Relaxed structures from a DFT study of an adlayer of PhEt on Mo(321)

They can include metastable forms and reference structures, such as a clean host or a free molecule. Learned potentials proposed many of the starting structures, and made any amorphous part.

A slab (C40H50Mo99), relaxed in rev-vdW-DF2 with the first 45 atoms held:
189
Lattice="13.6343 0 0 -5.9991 12.2436 0 0 0 27.5" pbc="T T F"
Mo 0 0 6
Mo 2.363 1.36 6
Mo 4.727 2.721 6
Mo 7.09 4.081 6
Mo 9.453 5.442 6
Mo -1.818 6.802 6
Mo 0.545 8.162 6
Mo 2.909 9.523 6
Mo 5.272 10.883 6
Mo 9.271 0.291 6.841
Mo 11.635 1.652 6.841
Mo 0.364 3.012 6.841
Mo 2.727 4.373 6.841
Mo 5.09 5.733 6.841
Mo 7.453 7.093 6.841
Mo -3.818 8.454 6.841
Mo -1.454 9.814 6.841
Mo 0.909 11.175 6.841
Mo 4.908 0.583 7.683
Mo 7.272 1.943 7.683
Mo 9.635 3.304 7.683
Mo -1.636 4.664 7.683
Mo 0.727 6.025 7.683
Mo 3.09 7.385 7.683
Mo 5.454 8.745 7.683
Mo 7.817 10.106 7.683
Mo -3.454 11.466 7.683
Mo 0.545 0.875 8.525
Mo 2.909 2.235 8.525
Mo 5.272 3.595 8.525
Mo 7.635 4.956 8.525
Mo 9.998 6.316 8.525
Mo -1.272 7.677 8.525
Mo 1.091 9.037 8.525
Mo 3.454 10.397 8.525
Mo 5.817 11.758 8.525
Mo 9.817 1.166 9.366
Mo 12.18 2.526 9.366
Mo 0.909 3.887 9.366
Mo 3.272 5.247 9.366
Mo 5.636 6.608 9.366
Mo 7.999 7.968 9.366
Mo -3.272 9.328 9.366
Mo -0.909 10.689 9.366
Mo 1.454 12.049 9.366
Mo 3.094 0.108 10.248
Mo 5.44 1.461 10.23
Mo 7.82 2.821 10.21
Mo 10.179 4.192 10.206
Mo -1.094 5.558 10.207
Mo 1.272 6.922 10.222
Mo 3.64 8.282 10.21
Mo 6.013 9.653 10.21
Mo -5.255 10.996 10.234
Mo 1.116 1.762 11.02
Mo 5.841 4.486 11.034
Mo 8.204 5.853 11.03
Mo -0.701 8.575 11.047
Mo 12.405 0.431 11.074
Mo 3.478 3.139 11.065
Mo -3.078 7.212 11.076
Mo 1.644 9.928 11.055
Mo 4.017 11.309 11.088
Mo 7.986 0.682 11.874
Mo 10.365 2.056 11.903
Mo -0.893 3.433 11.888
Mo 1.465 4.806 11.878
Mo 3.832 6.127 11.858
Mo 6.211 7.477 11.855
Mo 8.557 8.874 11.92
Mo -2.69 10.212 11.881
Mo -0.343 11.569 11.918
Mo 6.077 2.38 12.743
Mo 8.389 3.671 12.729
Mo 1.882 7.759 12.732
Mo 4.217 9.13 12.719
Mo 3.733 1.004 12.849
Mo 10.721 5.061 12.771
Mo -0.534 6.421 12.763
Mo 6.567 10.53 12.768
Mo -4.684 11.888 12.866
Mo 12.849 1.295 13.494
Mo 1.59 2.689 13.472
Mo 4.026 3.963 13.468
Mo 6.385 5.413 13.537
Mo -2.552 8.047 13.454
Mo 4.557 12.162 13.491
Mo 8.725 6.638 13.63
Mo -0.122 9.424 13.591
Mo 2.246 10.775 13.601
Mo 2.052 5.628 14.228
Mo 6.674 8.498 14.239
Mo 6.178 0.17 14.333
Mo 8.559 1.536 14.328
Mo 10.908 2.94 14.281
Mo -0.432 4.338 14.291
Mo 4.418 6.873 14.274
Mo -4.514 9.63 14.284
Mo -2.227 10.92 14.344
C 1.094 0.899 15.038
C 3.228 2.156 14.957
C 3.967 0.859 15.22
H 0.036 0.919 15.443
H 3.836 3.018 15.387
H 2.325 8.169 15.449
C 1.821 2.148 15.45
C 1.731 9.092 15.507
C 7.601 5.744 15.581
C -4.213 11.919 15.633
H 4.946 1.131 15.712
H 7.485 3.136 15.723
C 0.325 8.935 15.714
C 6.135 5.977 15.813
H 4.46 9.563 15.846
C 2.455 10.315 15.777
H 10.017 3.638 15.909
H 7.934 4.757 15.891
C 8.602 6.77 15.861
H -0.094 7.944 15.892
C -0.456 10.126 15.932
C -2.816 12.118 15.994
C 8.092 8.134 16.064
C 1.64 11.464 16.126
C 9.585 2.586 16.187
C 5.747 7.339 16.227
H 4.321 11.28 16.191
H 2.183 4.585 16.343
H 5.636 5.155 16.341
H 10.309 5.53 16.307
C 0.231 11.362 16.324
H 1.621 2.565 16.441
C 8.138 2.576 16.41
H -0.092 3.442 16.448
H -1.456 9.943 16.365
C 3.842 10.296 16.384
H 7.625 10.963 16.403
C 6.732 8.35 16.473
H 8.849 8.826 16.478
H 8.163 0.017 16.656
C 9.773 6.384 16.746
H 4.783 7.459 16.75
C 1.315 5.098 16.795
H -3.13 7.215 16.753
C -5.047 11.342 16.789
C 0.056 4.454 16.86
H 5.603 2.654 16.959
H 6.443 9.281 16.963
H -2.472 11.803 16.987
H 11.448 1.851 17.097
H -0.221 11.997 17.091
C 10.362 1.918 17.22
H -4.499 10.498 17.238
C 1.517 6.297 17.483
H 2.502 6.769 17.451
H 0.029 0.94 17.578
C 7.57 2.153 17.639
C -0.963 5.029 17.619
H -1.921 4.513 17.709
C 0.67 0.112 17.914
C 6.114 2.44 17.914
C 3.842 10.029 17.896
H 3.54 8.994 18.122
H 8.631 5.183 18.165
C 9.292 6.063 18.169
C 0.483 6.896 18.225
H 1.219 8.889 18.219
H 1.604 0.543 18.307
C 9.772 1.398 18.345
C -0.751 6.24 18.282
H 4.844 10.186 18.326
H 5.626 1.551 18.351
H 3.147 10.704 18.42
H 6.375 4.542 18.459
C 8.378 1.543 18.585
H 8.725 6.907 18.594
H 7.785 11.852 18.744
H -1.251 9.082 18.753
C 5.915 3.629 18.866
H 10.125 5.841 18.853
H -1.564 6.676 18.863
C 0.736 8.205 18.936
H 4.843 3.828 19.023
H 10.393 0.892 19.088
H 7.951 1.196 19.529
C -0.489 8.895 19.527
H 1.485 8.033 19.73
H 6.375 3.43 19.845
H -0.204 9.867 19.956
H -0.956 8.303 20.328

A slab (C40H50Mo99), relaxed in rev-vdW-DF2 with the first 45 atoms held:
189
Lattice="13.6343 0 0 -5.9991 12.2436 0 0 0 27.5" pbc="T T F"
Mo 0 0 6
Mo 2.363 1.36 6
Mo 4.727 2.721 6
Mo 7.09 4.081 6
Mo 9.453 5.442 6
Mo -1.818 6.802 6
Mo 0.545 8.162 6
Mo 2.909 9.523 6
Mo 5.272 10.883 6
Mo 9.271 0.291 6.841
Mo 11.635 1.652 6.841
Mo 0.364 3.012 6.841
Mo 2.727 4.373 6.841
Mo 5.09 5.733 6.841
Mo 7.453 7.093 6.841
Mo -3.818 8.454 6.841
Mo -1.454 9.814 6.841
Mo 0.909 11.175 6.841
Mo 4.908 0.583 7.683
Mo 7.272 1.943 7.683
Mo 9.635 3.304 7.683
Mo -1.636 4.664 7.683
Mo 0.727 6.025 7.683
Mo 3.09 7.385 7.683
Mo 5.454 8.745 7.683
Mo 7.817 10.106 7.683
Mo -3.454 11.466 7.683
Mo 0.545 0.875 8.525
Mo 2.909 2.235 8.525
Mo 5.272 3.595 8.525
Mo 7.635 4.956 8.525
Mo 9.998 6.316 8.525
Mo -1.272 7.677 8.525
Mo 1.091 9.037 8.525
Mo 3.454 10.397 8.525
Mo 5.817 11.758 8.525
Mo 9.817 1.166 9.366
Mo 12.18 2.526 9.366
Mo 0.909 3.887 9.366
Mo 3.272 5.247 9.366
Mo 5.636 6.608 9.366
Mo 7.999 7.968 9.366
Mo -3.272 9.328 9.366
Mo -0.909 10.689 9.366
Mo 1.454 12.049 9.366
Mo 3.095 0.109 10.248
Mo 5.439 1.465 10.233
Mo 7.817 2.823 10.209
Mo 10.176 4.191 10.204
Mo -1.099 5.557 10.206
Mo 1.273 6.921 10.221
Mo 3.639 8.281 10.213
Mo 6.014 9.651 10.209
Mo -5.255 10.995 10.235
Mo 1.117 1.758 11.018
Mo 5.839 4.492 11.036
Mo 8.204 5.853 11.033
Mo -0.698 8.572 11.045
Mo 12.405 0.426 11.072
Mo 3.474 3.146 11.064
Mo -3.082 7.212 11.073
Mo 1.645 9.927 11.057
Mo 4.019 11.307 11.085
Mo 7.986 0.682 11.875
Mo 10.359 2.053 11.903
Mo -0.904 3.42 11.866
Mo 1.45 4.8 11.861
Mo 3.818 6.132 11.876
Mo 6.208 7.477 11.856
Mo 8.558 8.872 11.918
Mo -2.687 10.212 11.88
Mo -0.342 11.566 11.916
Mo 6.076 2.384 12.74
Mo 8.388 3.673 12.73
Mo -0.524 6.434 12.741
Mo 1.884 7.745 12.749
Mo 4.219 9.131 12.719
Mo 3.736 1.008 12.844
Mo 10.728 5.048 12.767
Mo 6.57 10.526 12.77
Mo -4.681 11.885 12.865
Mo -2.548 8.048 13.449
Mo 12.846 1.302 13.489
Mo 1.596 2.692 13.463
Mo 4.001 3.989 13.461
Mo 6.383 5.415 13.541
Mo 4.557 12.162 13.488
Mo 8.72 6.642 13.625
Mo -0.115 9.425 13.596
Mo 2.253 10.777 13.59
Mo 6.687 8.498 14.244
Mo 6.183 0.181 14.329
Mo 8.55 1.537 14.333
Mo 10.903 2.925 14.285
Mo -0.425 4.34 14.264
Mo 2.018 5.628 14.314
Mo 4.434 6.895 14.277
Mo -4.507 9.63 14.285
Mo -2.217 10.92 14.342
C 1.097 0.902 15.032
C 3.23 2.155 14.956
C 3.972 0.858 15.211
H 0.041 0.927 15.439
C 1.826 2.146 15.443
H 3.848 3.011 15.378
H 2.381 8.199 15.542
C 7.6 5.755 15.607
C 1.787 9.122 15.568
C -4.21 11.92 15.627
H 4.949 1.131 15.707
H 7.484 3.152 15.71
C 0.379 8.972 15.728
C 6.135 5.997 15.825
H 4.51 9.633 15.813
C 2.494 10.357 15.783
H 10.02 3.64 15.907
H 7.93 4.767 15.917
C 8.602 6.778 15.866
H -0.041 7.986 15.92
C -0.415 10.159 15.931
C -2.812 12.117 15.987
H 0.327 3.866 16.146
C 8.107 8.143 16.079
H 4.361 11.359 16.118
C 1.673 11.51 16.106
C 9.576 2.6 16.203
H 10.295 5.51 16.206
C 5.755 7.364 16.235
C 0.594 4.957 16.297
C 3.898 10.373 16.349
C 0.264 11.401 16.317
H 1.599 2.584 16.421
C 8.13 2.6 16.412
H 5.63 5.179 16.352
H -1.406 9.966 16.381
H 7.627 10.972 16.398
H 2.751 4.52 16.465
C 6.746 8.367 16.483
H 8.867 8.831 16.492
H 8.193 0.068 16.634
H -3.057 7.205 16.581
C 1.961 5.251 16.68
C 9.829 6.394 16.669
H 4.786 7.498 16.745
H -1.478 5.415 16.783
C -5.045 11.349 16.784
H 5.591 2.7 16.94
C -0.44 5.682 16.988
H 6.463 9.3 16.97
H -2.469 11.807 16.982
H 11.435 1.917 17.147
H -0.184 12.031 17.091
C 10.346 1.954 17.249
H -4.5 10.505 17.237
H 0.04 0.955 17.564
C 7.548 2.183 17.635
C 2.209 6.205 17.705
C 0.675 0.124 17.905
C 6.094 2.486 17.9
C -0.153 6.619 17.945
C 3.945 10.142 17.864
H 3.243 6.349 18.037
C 9.505 6.117 18.144
H 3.621 9.12 18.113
H 8.817 5.262 18.239
H 1.61 0.55 18.299
H 5.592 1.605 18.339
C 1.192 6.894 18.341
H 4.965 10.282 18.257
C 9.745 1.437 18.371
H 6.404 4.58 18.444
H 1.141 9.71 18.411
H 3.287 10.845 18.396
H -0.975 7.129 18.454
C 8.348 1.576 18.591
H 9.027 6.99 18.617
H 10.416 5.875 18.713
H 7.785 11.869 18.735
C 5.91 3.683 18.845
H 4.841 3.912 18.984
H 10.361 0.948 19.13
H -0.297 9.144 19.28
C 0.8 9.216 19.331
H 7.911 1.234 19.533
C 1.445 7.832 19.494
H 2.532 7.941 19.641
H 6.346 3.474 19.833
H 1.052 9.863 20.184
H 1.058 7.369 20.42
